Relaxed structures from a DFT study of the etch step (*O)3Si(OH) + HCl(g) → (*O)2SiCl(OH) + *OH (HCl breaking the Si-O back bond) on amorphous SiO2 with 2.1 OSiMe3 and 2.1 OH per nm²

They can include metastable forms, forms that only their symmetry keeps from distorting, and reference structures, such as a clean host or a free molecule. Many lattices were held, and may come from another functional. Learned potentials proposed many of the starting structures, and made any amorphous part.

A slab (9 C, 1 Cl, 37 H, 60 O and 32 Si atoms), relaxed in r2SCAN+rVV10 with the first 34 atoms held:
139
Lattice="12.0481 0 0 -0.1842 12.0409 0 0 0 27.5" pbc="T T F"
H 6.495 8.504 6
H 1.397 2.37 6.221
H 5.891 4.253 6.189
H 11.44 11.547 6.235
O 0.269 11.591 6.618
O 0.771 2.226 6.933
O 8.161 3.645 7.092
H 10.633 4.226 7.212
Si 6.606 3.958 7.436
Si 6.571 8.685 7.449
Si 0.771 0.764 7.654
O 7.192 10.182 7.743
H 2.94 4.14 7.884
Si 9.444 3.98 8.027
O 5.941 2.668 8.148
O 7.549 7.546 8.092
O 5.076 8.57 8.086
O 2.237 0.405 8.21
O 6.488 5.182 8.481
O 9.145 0.083 8.704
O 11.695 0.874 8.784
O 9.067 5.368 8.81
O 3.884 10.753 8.875
O 9.703 2.679 8.951
Si 7.654 6.183 8.968
Si 7.948 10.878 9
Si 3.326 0.06 9.347
Si 10.2 1.178 9.301
Si 4.285 9.267 9.312
O 8.806 9.659 9.647
O 2.968 8.441 9.835
O 6.863 11.426 10.101
O 5.329 9.28 10.562
O 2.308 11.819 10.685
Si 3.02 4.289 9.324
O 3.033 5.886 9.447
O 4.476 1.159 9.662
Si 5.363 2.514 9.662
O 4.386 3.743 9.996
O 1.807 3.571 10.126
O 7.344 6.417 10.542
Si 2.855 7.014 10.557
O 6.551 2.625 10.773
O 10.351 1.096 10.908
O 1.397 6.777 11.229
Si 9.177 9.492 11.221
O 10.647 10.061 11.49
O 11.759 3.256 11.567
O 4.127 7.026 11.577
O 9.069 3.19 11.742
Si 1.329 3.298 11.655
O 9.027 7.974 11.702
Si 7.09 11.508 11.704
Si 10.471 2.362 11.925
Si 4.981 8.38 11.912
Si 7.634 2.458 11.962
Si 7.706 7.069 11.976
Si 1.99 0.278 12.133
O 7.957 0.876 12.052
O 8.129 10.352 12.113
O 1.98 1.907 12.203
O 0.293 11.843 12.365
O 6.419 7.943 12.502
O 1.756 4.572 12.592
Si 1.167 6.092 12.686
O 5.82 11.386 12.708
Si 11.379 10.637 12.806
O 4.023 9.238 12.892
O 8.08 6.037 13.154
O 11.701 6.041 13.267
O 2.709 11.571 13.257
O 10.689 1.862 13.443
O 0.188 9.388 13.363
O 7.142 2.847 13.458
O 1.895 7.178 13.67
O 10.305 11.279 13.862
Si 3.333 10.241 13.959
Si 1.074 8.435 14.331
Si 5.869 11.385 14.356
Si 10.256 0.734 14.512
H 7.947 10.524 14.496
Cl 3.889 3.163 14.614
Si 8.354 6.465 14.721
O 8.685 1.018 14.832
Si 7.355 1.949 14.801
H 4.572 2.081 14.793
O 6.125 0.879 14.882
Si 11.438 6.233 14.886
O 8.309 8.069 14.902
O 2.246 9.431 14.865
O 7.077 10.463 14.914
O 4.501 10.771 14.939
H 7.48 8.563 14.956
O 9.87 6.063 15.139
O -0.009 7.723 15.319
H 7.136 4.794 15.585
O 0.214 5.132 15.709
O 7.277 5.749 15.681
O 11.09 0.839 15.875
O 7.271 2.97 16.031
H 3.236 5.751 16.061
H 10.492 9.715 16.173
H 1.322 11.082 16.33
H 2.174 2.924 16.797
H 2.467 7.152 16.827
C 2.658 6.079 16.93
H 9.121 10.554 16.898
C 10.189 10.336 17.019
Si 1.082 5.109 17.131
Si 11.193 11.893 17.195
H 0.497 2.742 17.304
C 0.968 11.55 17.251
H 1.719 0.432 17.398
C 1.411 3.316 17.474
H 7.784 0.511 17.72
Si 7.194 2.928 17.707
H 9.636 3.267 17.832
H 4.785 3.469 17.759
H 5.775 4.934 17.826
H 3.293 5.945 17.813
H 6.049 0.751 17.939
H 10.287 9.723 17.922
H 8.75 4.789 17.979
H 1.21 10.87 18.075
C 7.035 1.142 18.21
C 5.693 3.905 18.189
H 11.794 6.9 18.197
C 8.759 3.738 18.286
H 1.742 3.147 18.504
C 0.032 5.878 18.466
H 11.164 5.305 18.635
C 10.858 0.738 18.749
H 9.785 0.941 18.772
H 11.385 1.684 18.892
H 7.155 1.019 19.291
H 5.572 3.936 19.276
H 8.876 3.699 19.373
H 0.577 5.926 19.414
H 11.088 0.101 19.61

A slab (9 C, 1 Cl, 37 H, 60 O and 32 Si atoms), relaxed in r2SCAN+rVV10 with the first 34 atoms held:
139
Lattice="12.0481 0 0 -0.1842 12.0409 0 0 0 27.5" pbc="T T F"
H 6.495 8.504 6
H 1.397 2.37 6.221
H 5.891 4.253 6.189
H 11.44 11.547 6.235
O 0.269 11.591 6.618
O 0.771 2.226 6.933
O 8.161 3.645 7.092
H 10.633 4.226 7.212
Si 6.606 3.958 7.436
Si 6.571 8.685 7.449
Si 0.771 0.764 7.654
O 7.192 10.182 7.743
H 2.94 4.14 7.884
Si 9.444 3.98 8.027
O 5.941 2.668 8.148
O 7.549 7.546 8.092
O 5.076 8.57 8.086
O 2.237 0.405 8.21
O 6.488 5.182 8.481
O 9.145 0.083 8.704
O 11.695 0.874 8.784
O 9.067 5.368 8.81
O 3.884 10.753 8.875
O 9.703 2.679 8.951
Si 7.654 6.183 8.968
Si 7.948 10.878 9
Si 3.326 0.06 9.347
Si 10.2 1.178 9.301
Si 4.285 9.267 9.312
O 8.806 9.659 9.647
O 2.968 8.441 9.835
O 6.863 11.426 10.101
O 5.329 9.28 10.562
O 2.308 11.819 10.685
Si 3.023 4.292 9.337
O 3.092 5.885 9.514
O 4.506 1.129 9.688
Si 5.393 2.503 9.692
O 4.375 3.705 10
O 1.788 3.603 10.137
O 7.32 6.372 10.543
Si 2.845 7.033 10.592
O 10.328 1.104 10.907
O 6.511 2.611 10.889
O 1.371 6.767 11.225
Si 9.066 9.494 11.244
H 4.852 11.892 11.248
Si 1.266 3.316 11.65
O 11.696 3.292 11.554
O 10.519 10.06 11.588
O 4.059 7.124 11.674
O 8.996 7.953 11.669
Si 6.936 11.498 11.739
O 9.014 3.162 11.79
Si 10.432 2.362 11.93
Si 7.697 7.037 11.961
Si 4.992 8.438 11.962
O 5.326 11.608 12.039
Si 1.904 0.269 12.105
O 7.924 0.814 12.102
Si 7.61 2.391 12.086
O 7.919 10.259 12.099
O 1.879 1.903 12.188
O 0.197 11.846 12.255
O 6.413 7.9 12.503
O 1.696 4.573 12.617
Si 1.135 6.112 12.698
Si 11.362 10.629 12.824
O 4.22 9.341 13.065
O 8.101 6.058 13.176
O 2.534 11.469 13.216
O 11.684 6.1 13.321
O 0.262 9.424 13.338
O 10.677 1.858 13.444
Cl 4.505 1.749 13.632
O 7.278 2.742 13.659
O 1.904 7.198 13.65
Si 3.354 10.332 14.017
O 10.38 11.272 13.96
O 6.633 11.408 13.957
Si 1.132 8.477 14.329
H 7.441 8.661 14.357
H 7.492 11.597 14.374
Si 5.557 0.255 14.58
Si 10.369 0.738 14.561
Si 8.345 6.634 14.702
O 8.211 8.251 14.768
Si 11.43 6.346 14.938
O 2.326 9.422 14.898
O 8.811 0.966 15.013
O 4.315 11.166 15.04
Si 7.603 2.068 15.115
H 2.445 3.226 15.243
O 9.853 6.309 15.194
O 0.054 7.805 15.345
H 3.228 6.098 15.593
O 6.339 1.171 15.677
H 7.298 4.967 15.672
O 7.272 5.937 15.686
O 11.325 0.927 15.833
O 0.111 5.21 15.797
H 1.142 2.471 16.16
C 1.982 3.166 16.234
O 7.884 3.231 16.182
C 2.779 6.094 16.589
H 10.177 10.098 16.638
H 1.123 10.566 16.576
Si 1.408 4.848 16.771
H 2.446 7.111 16.819
H 2.725 2.746 16.92
H 1.98 0.11 16.962
Si 11.577 0.119 17.273
H 3.571 5.845 17.304
C 1.041 11.414 17.257
C 10.088 10.841 17.438
H 9.072 11.246 17.398
H 5.188 3.456 17.577
H 5.852 5.1 17.632
Si 7.637 3.408 17.843
H 9.924 4.309 17.966
H 8.728 5.596 18.045
C 5.928 4.099 18.064
H 1.303 11.054 18.257
H 6.91 1.104 18.356
H 8.674 1.207 18.391
C 8.957 4.586 18.395
H 10.192 10.311 18.39
H 10.696 2.098 18.523
C 0.826 4.896 18.54
C 11.509 1.38 18.643
C 7.754 1.735 18.65
H 0.399 1.942 18.676
H -0.002 4.213 18.737
H 0.495 5.906 18.802
H 5.666 4.165 19.125
H 1.645 4.632 19.218
H 9.061 4.612 19.484
H 11.384 0.891 19.615
H 7.733 1.84 19.739

A slab (9 C, 1 Cl, 37 H, 60 O and 32 Si atoms), relaxed in r2SCAN+rVV10 with the first 34 atoms held:
139
Lattice="12.0481 0 0 -0.1842 12.0409 0 0 0 27.5" pbc="T T F"
H 6.495 8.504 6
H 1.397 2.37 6.221
H 5.891 4.253 6.189
H 11.44 11.547 6.235
O 0.269 11.591 6.618
O 0.771 2.226 6.933
O 8.161 3.645 7.092
H 10.633 4.226 7.212
Si 6.606 3.958 7.436
Si 6.571 8.685 7.449
Si 0.771 0.764 7.654
O 7.192 10.182 7.743
H 2.94 4.14 7.884
Si 9.444 3.98 8.027
O 5.941 2.668 8.148
O 7.549 7.546 8.092
O 5.076 8.57 8.086
O 2.237 0.405 8.21
O 6.488 5.182 8.481
O 9.145 0.083 8.704
O 11.695 0.874 8.784
O 9.067 5.368 8.81
O 3.884 10.753 8.875
O 9.703 2.679 8.951
Si 7.654 6.183 8.968
Si 7.948 10.878 9
Si 3.326 0.06 9.347
Si 10.2 1.178 9.301
Si 4.285 9.267 9.312
O 8.806 9.659 9.647
O 2.968 8.441 9.835
O 6.863 11.426 10.101
O 5.329 9.28 10.562
O 2.308 11.819 10.685
Si 3.027 4.287 9.323
O 3.034 5.884 9.433
O 4.474 1.16 9.661
Si 5.363 2.512 9.658
O 4.394 3.746 9.998
O 1.822 3.558 10.128
O 7.34 6.395 10.546
Si 2.853 7.009 10.546
O 6.556 2.615 10.764
O 10.35 1.094 10.909
O 1.388 6.762 11.202
Si 9.181 9.483 11.22
O 11.763 3.253 11.545
O 10.648 10.054 11.513
O 4.127 7.021 11.56
Si 1.333 3.29 11.653
O 9.032 7.956 11.666
Si 7.084 11.49 11.707
O 9.067 3.179 11.756
Si 7.637 2.434 11.949
Si 10.478 2.361 11.924
Si 4.982 8.371 11.906
Si 7.709 7.065 11.972
Si 1.998 0.266 12.143
O 7.957 0.859 12.062
O 8.125 10.336 12.108
O 1.985 1.903 12.221
O 0.303 11.823 12.383
O 6.421 7.938 12.493
O 1.748 4.57 12.588
Si 1.158 6.094 12.666
O 5.816 11.373 12.708
Si 11.366 10.637 12.835
O 4.019 9.221 12.885
O 8.085 6.054 13.175
O 11.703 6.044 13.272
O 2.723 11.557 13.26
O 10.719 1.882 13.443
O 7.094 2.841 13.433
O 0.145 9.386 13.435
O 1.897 7.192 13.627
H 5.843 4.053 13.664
O 10.286 11.313 13.868
Cl 4.884 4.883 13.976
Si 3.349 10.225 13.962
Si 1.08 8.424 14.348
Si 5.876 11.391 14.36
Si 10.255 0.77 14.518
H 7.998 10.696 14.551
H 2.557 3.277 14.75
Si 8.435 6.59 14.698
O 8.549 8.205 14.691
O 8.688 1.078 14.819
Si 7.321 1.963 14.818
H 7.756 8.745 14.833
O 6.123 0.876 14.875
Si 11.469 6.195 14.906
O 2.259 9.418 14.865
O 7.119 10.494 14.902
O 4.528 10.731 14.939
O 9.896 6.071 15.167
H 6.554 5.609 15.384
O 0.059 7.659 15.358
H 1.401 2.278 15.645
C 2.181 3.04 15.747
O 0.185 5.034 15.689
O 7.342 6.036 15.749
H 3.076 6.268 15.703
O 11.086 0.873 15.883
O 7.222 3.005 16.01
H 10.574 9.743 16.086
H 1.415 11.317 16.178
H 3.011 2.604 16.313
Si 1.498 4.549 16.585
C 2.729 5.943 16.687
H 9.231 10.51 16.931
C 10.31 10.319 16.976
H 2.291 6.808 17.194
C 1.055 11.642 17.157
Si 11.265 11.904 17.169
H 3.61 5.634 17.26
H 1.765 0.526 17.414
H 9.908 3.111 17.355
H 9.266 4.744 17.543
Si 7.467 3.077 17.658
H 7.869 0.621 17.772
H 10.481 9.67 17.842
C 9.189 3.718 17.914
H 1.348 10.877 17.882
H 6.273 5.212 17.965
H 6.197 1.021 18.166
H 0.03 3.467 18.24
H 5.173 3.832 18.167
C 7.235 1.341 18.302
C 0.884 4.144 18.293
C 6.181 4.204 18.377
C 10.953 0.68 18.763
H 9.891 0.929 18.798
H 0.561 5.043 18.826
H 1.666 3.664 18.889
H 11.523 1.59 18.96
H 9.485 3.706 18.967
H 7.468 1.265 19.369
H 6.291 4.272 19.464
H 10.971 12.026 19.586

A slab (9 C, 1 Cl, 37 H, 60 O and 32 Si atoms), relaxed in r2SCAN+rVV10 with the first 34 atoms held:
139
Lattice="12.0481 0 0 -0.1842 12.0409 0 0 0 27.5" pbc="T T F"
H 6.495 8.504 6
H 1.397 2.37 6.221
H 5.891 4.253 6.189
H 11.44 11.547 6.235
O 0.269 11.591 6.618
O 0.771 2.226 6.933
O 8.161 3.645 7.092
H 10.633 4.226 7.212
Si 6.606 3.958 7.436
Si 6.571 8.685 7.449
Si 0.771 0.764 7.654
O 7.192 10.182 7.743
H 2.94 4.14 7.884
Si 9.444 3.98 8.027
O 5.941 2.668 8.148
O 7.549 7.546 8.092
O 5.076 8.57 8.086
O 2.237 0.405 8.21
O 6.488 5.182 8.481
O 9.145 0.083 8.704
O 11.695 0.874 8.784
O 9.067 5.368 8.81
O 3.884 10.753 8.875
O 9.703 2.679 8.951
Si 7.654 6.183 8.968
Si 7.948 10.878 9
Si 3.326 0.06 9.347
Si 10.2 1.178 9.301
Si 4.285 9.267 9.312
O 8.806 9.659 9.647
O 2.968 8.441 9.835
O 6.863 11.426 10.101
O 5.329 9.28 10.562
O 2.308 11.819 10.685
Si 3.013 4.296 9.331
O 3.012 5.893 9.455
O 4.473 1.162 9.661
Si 5.364 2.515 9.666
O 4.383 3.746 9.993
O 1.803 3.597 10.159
O 7.316 6.442 10.527
Si 2.852 7.018 10.573
O 6.538 2.612 10.796
O 10.338 1.093 10.908
Si 9.206 9.474 11.211
O 1.412 6.788 11.283
O 10.685 10.025 11.476
O 11.737 3.258 11.569
O 4.145 7.02 11.57
Si 1.306 3.319 11.681
O 9.017 7.964 11.716
Si 7.103 11.474 11.701
O 9.041 3.163 11.791
Si 10.456 2.351 11.939
Si 4.973 8.389 11.907
Si 7.604 2.429 12.006
Si 7.673 7.08 11.963
Si 2.012 0.297 12.138
O 7.934 0.847 12.081
O 8.178 10.35 12.105
O 1.982 1.929 12.223
O 0.324 11.833 12.376
O 6.416 7.987 12.504
O 1.704 4.582 12.65
O 5.846 11.259 12.698
Si 1.172 6.127 12.754
O 3.965 9.241 12.842
Si 11.407 10.62 12.794
O 7.974 6.002 13.109
O 11.708 6.153 13.341
O 0.239 9.377 13.337
O 2.771 11.625 13.259
O 10.72 1.828 13.437
O 7.086 2.772 13.504
O 1.949 7.198 13.718
O 10.307 11.252 13.833
Si 3.355 10.265 13.932
Si 1.142 8.482 14.35
Si 5.957 11.224 14.341
H 7.981 10.266 14.381
Si 10.283 0.706 14.511
H 4.337 3.408 14.676
Si 8.314 6.222 14.7
Si 7.327 1.85 14.839
O 9.717 7.047 14.799
O 6.204 0.691 14.875
O 8.738 1.052 14.888
H 5.249 4.911 14.904
Si 11.247 6.553 14.877
O 2.274 9.51 14.878
O 7.136 10.234 14.85
O 4.567 10.648 14.932
H 7.005 7.983 15.254
C 4.658 4.146 15.419
O 8.603 4.819 15.403
O 7.132 7.044 15.443
O 0.1 7.834 15.398
H 7.943 4.187 15.736
O 11.176 0.769 15.836
H 3.758 4.639 15.802
O 11.522 5.318 15.845
O 7.071 2.783 16.13
H 10.569 9.69 16.188
H 4.378 1.227 16.807
H 0.587 2.706 16.78
Si 5.625 3.366 16.804
H 4.368 10.13 16.824
H 9.097 10.487 16.773
H 1.304 11.015 16.762
C 10.155 10.306 16.991
H 1.891 3.865 17.064
Si 11.088 11.899 17.238
C 0.923 3.516 17.435
Si 11.735 4.905 17.439
H 1.578 0.506 17.639
C 4.713 1.94 17.565
H 9.67 3.548 17.59
H 6.633 5.483 17.584
C 0.843 11.605 17.56
H 10.194 9.71 17.909
H 1.307 6.717 17.964
H 3.825 2.303 18.094
C 10.096 4.387 18.145
C 6.161 4.618 18.06
H 9.38 5.212 18.094
Cl 4.366 9.799 18.07
H 5.331 1.397 18.287
H 11.7 7.228 18.3
H 9.438 1.071 18.374
H 1.079 3.104 18.437
C 0.344 6.382 18.362
H 0.994 11.054 18.493
C 10.477 0.824 18.613
H 5.299 4.986 18.624
H 11.005 1.758 18.813
H 6.87 4.186 18.773
H 10.197 4.09 19.194
H 0.482 6.144 19.422
H 10.475 0.235 19.536

A slab (9 C, 1 Cl, 37 H, 60 O and 32 Si atoms), relaxed in r2SCAN+rVV10 with the first 34 atoms held:
139
Lattice="12.0481 0 0 -0.1842 12.0409 0 0 0 27.5" pbc="T T F"
H 6.495 8.504 6
H 1.397 2.37 6.221
H 5.891 4.253 6.189
H 11.44 11.547 6.235
O 0.269 11.591 6.618
O 0.771 2.226 6.933
O 8.161 3.645 7.092
H 10.633 4.226 7.212
Si 6.606 3.958 7.436
Si 6.571 8.685 7.449
Si 0.771 0.764 7.654
O 7.192 10.182 7.743
H 2.94 4.14 7.884
Si 9.444 3.98 8.027
O 5.941 2.668 8.148
O 7.549 7.546 8.092
O 5.076 8.57 8.086
O 2.237 0.405 8.21
O 6.488 5.182 8.481
O 9.145 0.083 8.704
O 11.695 0.874 8.784
O 9.067 5.368 8.81
O 3.884 10.753 8.875
O 9.703 2.679 8.951
Si 7.654 6.183 8.968
Si 7.948 10.878 9
Si 3.326 0.06 9.347
Si 10.2 1.178 9.301
Si 4.285 9.267 9.312
O 8.806 9.659 9.647
O 2.968 8.441 9.835
O 6.863 11.426 10.101
O 5.329 9.28 10.562
O 2.308 11.819 10.685
Si 3.018 4.295 9.331
O 3.021 5.892 9.452
O 4.474 1.161 9.66
Si 5.366 2.512 9.666
O 4.388 3.745 9.993
O 1.809 3.596 10.158
O 7.315 6.438 10.527
Si 2.852 7.017 10.57
O 6.542 2.6 10.797
O 10.342 1.099 10.907
Si 9.202 9.471 11.211
O 1.408 6.779 11.27
O 10.675 10.033 11.484
O 11.737 3.265 11.562
O 4.141 7.02 11.572
Si 1.307 3.317 11.678
O 9.015 7.96 11.713
Si 7.106 11.478 11.7
O 9.04 3.164 11.804
Si 10.46 2.355 11.94
Si 4.968 8.391 11.908
Si 7.608 2.418 12.006
Si 7.669 7.078 11.961
Si 2.013 0.292 12.141
O 7.962 0.841 12.074
O 8.165 10.339 12.106
O 1.979 1.926 12.221
O 0.324 11.828 12.377
O 6.414 7.987 12.499
O 1.707 4.58 12.647
Si 1.17 6.124 12.744
O 5.848 11.296 12.702
O 3.969 9.248 12.843
Si 11.399 10.626 12.803
O 7.965 6.004 13.113
O 11.707 6.144 13.335
O 0.218 9.375 13.35
O 2.769 11.622 13.265
O 10.736 1.835 13.436
O 7.063 2.738 13.501
O 1.947 7.201 13.7
O 10.302 11.269 13.839
Si 3.363 10.266 13.945
Si 1.14 8.479 14.344
H 7.964 10.21 14.273
Si 5.962 11.2 14.343
Si 10.3 0.725 14.523
H 4.375 3.535 14.542
Si 8.304 6.258 14.7
H 5.32 5.013 14.793
O 9.718 7.065 14.781
O 7.153 10.195 14.801
O 6.256 0.648 14.948
O 8.766 1.106 14.916
Si 7.332 1.854 14.854
Si 11.241 6.549 14.867
O 2.271 9.504 14.872
O 4.574 10.651 14.934
H 7.029 8.054 15.23
C 4.693 4.267 15.292
O 8.572 4.865 15.433
O 7.134 7.112 15.421
O 0.113 7.812 15.395
H 3.795 4.786 15.644
H 7.912 4.221 15.736
O 11.21 0.788 15.835
O 11.481 5.308 15.837
O 7.024 2.81 16.119
H 10.725 9.67 16.2
H 1.426 11.119 16.597
H 4.308 1.327 16.727
Si 5.576 3.466 16.719
H 9.238 10.465 16.75
H 0.671 2.753 16.809
H 1.887 4.014 17.039
C 10.295 10.296 16.985
H 6.472 0.035 17.141
Si 11.205 11.901 17.219
C 0.957 3.599 17.44
Si 11.681 4.904 17.433
C 4.547 2.107 17.457
H 9.691 3.433 17.547
H 6.611 5.558 17.541
C 0.979 11.633 17.453
H 1.691 0.541 17.588
H 3.598 2.526 17.806
H 10.324 9.717 17.914
C 6.101 4.703 17.995
H 1.128 6.811 17.993
C 10.069 4.286 18.116
H 9.311 5.073 18.074
Cl 6.786 11.467 18.156
H 5.035 1.639 18.316
H 11.487 7.218 18.295
H 1.169 11.017 18.338
H 1.164 3.225 18.448
C 0.181 6.417 18.373
H 9.612 1.039 18.48
H 5.226 5.089 18.529
C 10.664 0.794 18.653
H 6.771 4.249 18.731
H 11.204 1.724 18.846
H 10.181 3.977 19.16
H 0.311 6.187 19.435
H 10.715 0.182 19.56

A slab (9 C, 1 Cl, 37 H, 60 O and 32 Si atoms), relaxed in r2SCAN+rVV10 with the first 34 atoms held:
139
Lattice="12.0481 0 0 -0.1842 12.0409 0 0 0 27.5" pbc="T T F"
H 6.495 8.504 6
H 1.397 2.37 6.221
H 5.891 4.253 6.189
H 11.44 11.547 6.235
O 0.269 11.591 6.618
O 0.771 2.226 6.933
O 8.161 3.645 7.092
H 10.633 4.226 7.212
Si 6.606 3.958 7.436
Si 6.571 8.685 7.449
Si 0.771 0.764 7.654
O 7.192 10.182 7.743
H 2.94 4.14 7.884
Si 9.444 3.98 8.027
O 5.941 2.668 8.148
O 7.549 7.546 8.092
O 5.076 8.57 8.086
O 2.237 0.405 8.21
O 6.488 5.182 8.481
O 9.145 0.083 8.704
O 11.695 0.874 8.784
O 9.067 5.368 8.81
O 3.884 10.753 8.875
O 9.703 2.679 8.951
Si 7.654 6.183 8.968
Si 7.948 10.878 9
Si 3.326 0.06 9.347
Si 10.2 1.178 9.301
Si 4.285 9.267 9.312
O 8.806 9.659 9.647
O 2.968 8.441 9.835
O 6.863 11.426 10.101
O 5.329 9.28 10.562
O 2.308 11.819 10.685
Si 3.028 4.286 9.321
O 3.062 5.885 9.425
O 4.477 1.156 9.66
Si 5.365 2.509 9.659
O 4.387 3.736 10.001
O 1.812 3.571 10.122
O 7.345 6.412 10.543
Si 2.863 7.006 10.538
O 6.56 2.618 10.757
O 10.348 1.098 10.909
O 1.391 6.749 11.173
Si 9.177 9.493 11.222
O 10.644 10.065 11.51
Si 1.329 3.292 11.648
O 11.76 3.252 11.556
O 4.128 7.018 11.568
O 9.029 7.973 11.695
Si 7.082 11.505 11.706
O 9.062 3.187 11.755
Si 10.468 2.365 11.927
Si 4.982 8.374 11.909
Si 7.624 2.455 11.961
Si 7.711 7.066 11.975
Si 1.994 0.268 12.14
O 7.951 0.874 12.061
O 8.123 10.349 12.112
O 1.986 1.905 12.211
O 0.297 11.832 12.385
O 6.419 7.933 12.499
O 1.758 4.572 12.581
Si 1.157 6.095 12.639
O 5.812 11.379 12.706
Si 11.357 10.647 12.835
O 4.02 9.225 12.888
O 8.095 6.036 13.152
O 11.693 6.044 13.223
O 2.711 11.555 13.259
O 10.702 1.881 13.448
O 7.084 2.856 13.436
O 0.126 9.392 13.441
O 1.885 7.2 13.599
O 10.272 11.315 13.866
Si 3.336 10.224 13.963
Si 1.067 8.418 14.335
Si 5.865 11.386 14.357
Si 10.231 0.769 14.521
H 7.953 10.549 14.466
H 2.647 3.212 14.654
Si 8.391 6.468 14.715
O 8.669 1.091 14.834
Si 7.297 1.968 14.788
O 6.112 0.87 14.883
Si 11.466 6.168 14.858
O 8.377 8.075 14.879
H 7.557 8.582 14.949
O 2.244 9.411 14.861
O 7.091 10.469 14.898
O 4.51 10.74 14.941
O 9.897 6.024 15.13
O 0.047 7.63 15.332
H 1.387 2.236 15.428
H 3.242 6.028 15.531
C 2.188 2.959 15.614
H 7.147 4.827 15.603
O 0.212 4.999 15.603
O 7.304 5.781 15.686
O 11.059 0.867 15.891
O 7.198 3.007 16.009
H 10.707 9.707 16.048
H 1.469 11.499 16.142
H 2.952 2.464 16.224
Si 1.533 4.476 16.463
C 2.831 5.81 16.52
H 2.436 6.743 16.936
C 10.409 10.264 16.939
H 9.322 10.4 16.882
C 1.088 11.727 17.141
H 3.663 5.495 17.158
Si 11.287 11.889 17.154
H 9.884 2.935 17.385
H 1.743 0.617 17.472
H 9.254 4.567 17.632
H 7.878 0.467 17.657
Si 7.44 2.926 17.666
H 6.169 0.815 17.832
H 10.606 9.619 17.802
H 1.422 10.93 17.811
C 9.167 3.527 17.962
C 7.167 1.141 18.148
H 0.107 3.371 18.136
H 6.269 5.048 18.064
H 5.153 3.68 18.228
C 0.934 4.083 18.178
C 6.168 4.027 18.443
H 0.573 4.98 18.689
C 10.936 0.595 18.772
H 9.855 0.738 18.835
H 1.731 3.644 18.787
H 11.42 1.552 18.978
H 9.456 3.476 19.015
H 7.268 0.989 19.228
H 4.918 1.153 19.482
H 6.283 4.056 19.531
H 11.038 11.947 19.575
Cl 3.814 1.453 20.059

A slab (9 C, 36 H, 60 O and 32 Si atoms), relaxed in r2SCAN+rVV10 with the first 34 atoms held:
137
Lattice="12.0481 0 0 -0.1842 12.0409 0 0 0 27.5" pbc="T T F"
H 6.495 8.504 6
H 1.397 2.37 6.221
H 5.891 4.253 6.189
H 11.44 11.547 6.235
O 0.269 11.591 6.618
O 0.771 2.226 6.933
O 8.161 3.645 7.092
H 10.633 4.226 7.212
Si 6.606 3.958 7.436
Si 6.571 8.685 7.449
Si 0.771 0.764 7.654
O 7.192 10.182 7.743
H 2.94 4.14 7.884
Si 9.444 3.98 8.027
O 5.941 2.668 8.148
O 7.549 7.546 8.092
O 5.076 8.57 8.086
O 2.237 0.405 8.21
O 6.488 5.182 8.481
O 9.145 0.083 8.704
O 11.695 0.874 8.784
O 9.067 5.368 8.81
O 3.884 10.753 8.875
O 9.703 2.679 8.951
Si 7.654 6.183 8.968
Si 7.948 10.878 9
Si 3.326 0.06 9.347
Si 10.2 1.178 9.301
Si 4.285 9.267 9.312
O 8.806 9.659 9.647
O 2.968 8.441 9.835
O 6.863 11.426 10.101
O 5.329 9.28 10.562
O 2.308 11.819 10.685
Si 3.03 4.287 9.32
O 3.065 5.885 9.423
O 4.477 1.157 9.66
Si 5.366 2.509 9.66
O 4.388 3.736 10.001
O 1.812 3.573 10.123
O 7.345 6.413 10.542
Si 2.864 7.005 10.537
O 6.557 2.617 10.763
O 10.346 1.099 10.909
O 1.391 6.747 11.169
Si 9.176 9.494 11.222
O 10.643 10.067 11.508
Si 1.328 3.293 11.647
O 11.759 3.254 11.552
O 4.127 7.018 11.568
O 9.028 7.974 11.697
Si 7.081 11.506 11.707
O 9.059 3.189 11.754
Si 10.465 2.368 11.924
Si 4.981 8.374 11.909
Si 7.622 2.455 11.968
Si 7.71 7.066 11.975
Si 1.993 0.27 12.139
O 7.951 0.874 12.064
O 8.122 10.349 12.112
O 1.986 1.907 12.211
O 0.294 11.838 12.38
O 6.418 7.933 12.499
O 1.754 4.572 12.583
Si 1.153 6.095 12.636
O 5.811 11.379 12.706
Si 11.357 10.651 12.831
O 4.018 9.226 12.885
O 8.093 6.034 13.151
O 11.689 6.047 13.217
O 2.707 11.555 13.26
O 10.7 1.885 13.444
O 7.089 2.855 13.446
O 0.132 9.399 13.433
O 1.881 7.2 13.595
O 10.274 11.318 13.864
Si 3.336 10.224 13.962
Si 1.066 8.421 14.33
Si 5.866 11.386 14.358
Si 10.233 0.773 14.517
H 7.95 10.54 14.458
H 2.597 3.175 14.673
Si 8.386 6.462 14.715
O 8.673 1.09 14.839
Si 7.299 1.966 14.8
O 6.114 0.868 14.886
Si 11.462 6.174 14.852
O 8.369 8.069 14.884
O 2.245 9.409 14.86
O 7.091 10.465 14.896
O 4.51 10.74 14.94
H 7.55 8.577 14.955
O 9.895 6.024 15.126
O 0.039 7.639 15.324
H 1.348 2.235 15.505
H 3.276 5.99 15.461
H 7.154 4.813 15.613
O 0.218 5.013 15.6
C 2.162 2.953 15.651
O 7.302 5.77 15.686
O 11.073 0.877 15.879
O 7.2 3 16.026
H 1.473 11.574 16.036
H 10.693 9.711 16.069
H 2.937 2.467 16.253
Si 1.543 4.506 16.462
C 2.868 5.813 16.46
H 2.499 6.769 16.849
C 10.404 10.29 16.949
H 9.322 10.451 16.887
H 3.699 5.5 17.101
C 1.12 11.7 17.062
Si 11.321 11.898 17.132
H 9.92 2.992 17.335
H 1.804 0.54 17.475
H 7.917 0.476 17.635
H 9.261 4.611 17.588
H 1.452 10.827 17.631
Si 7.482 2.926 17.681
H 10.585 9.656 17.824
C 9.203 3.571 17.926
H 6.231 0.828 18.023
H 6.272 5.033 18.099
C 7.262 1.151 18.197
H 0.097 3.528 18.206
C 0.961 4.197 18.202
H 5.198 3.635 18.301
C 6.209 4.011 18.485
H 0.656 5.131 18.684
C 11.034 0.638 18.754
H 9.958 0.8 18.844
H 1.748 3.746 18.814
H 11.538 1.593 18.915
H 9.519 3.532 18.972
H 7.479 1.014 19.261
H 6.36 4.048 19.568
H 11.152 12.008 19.566
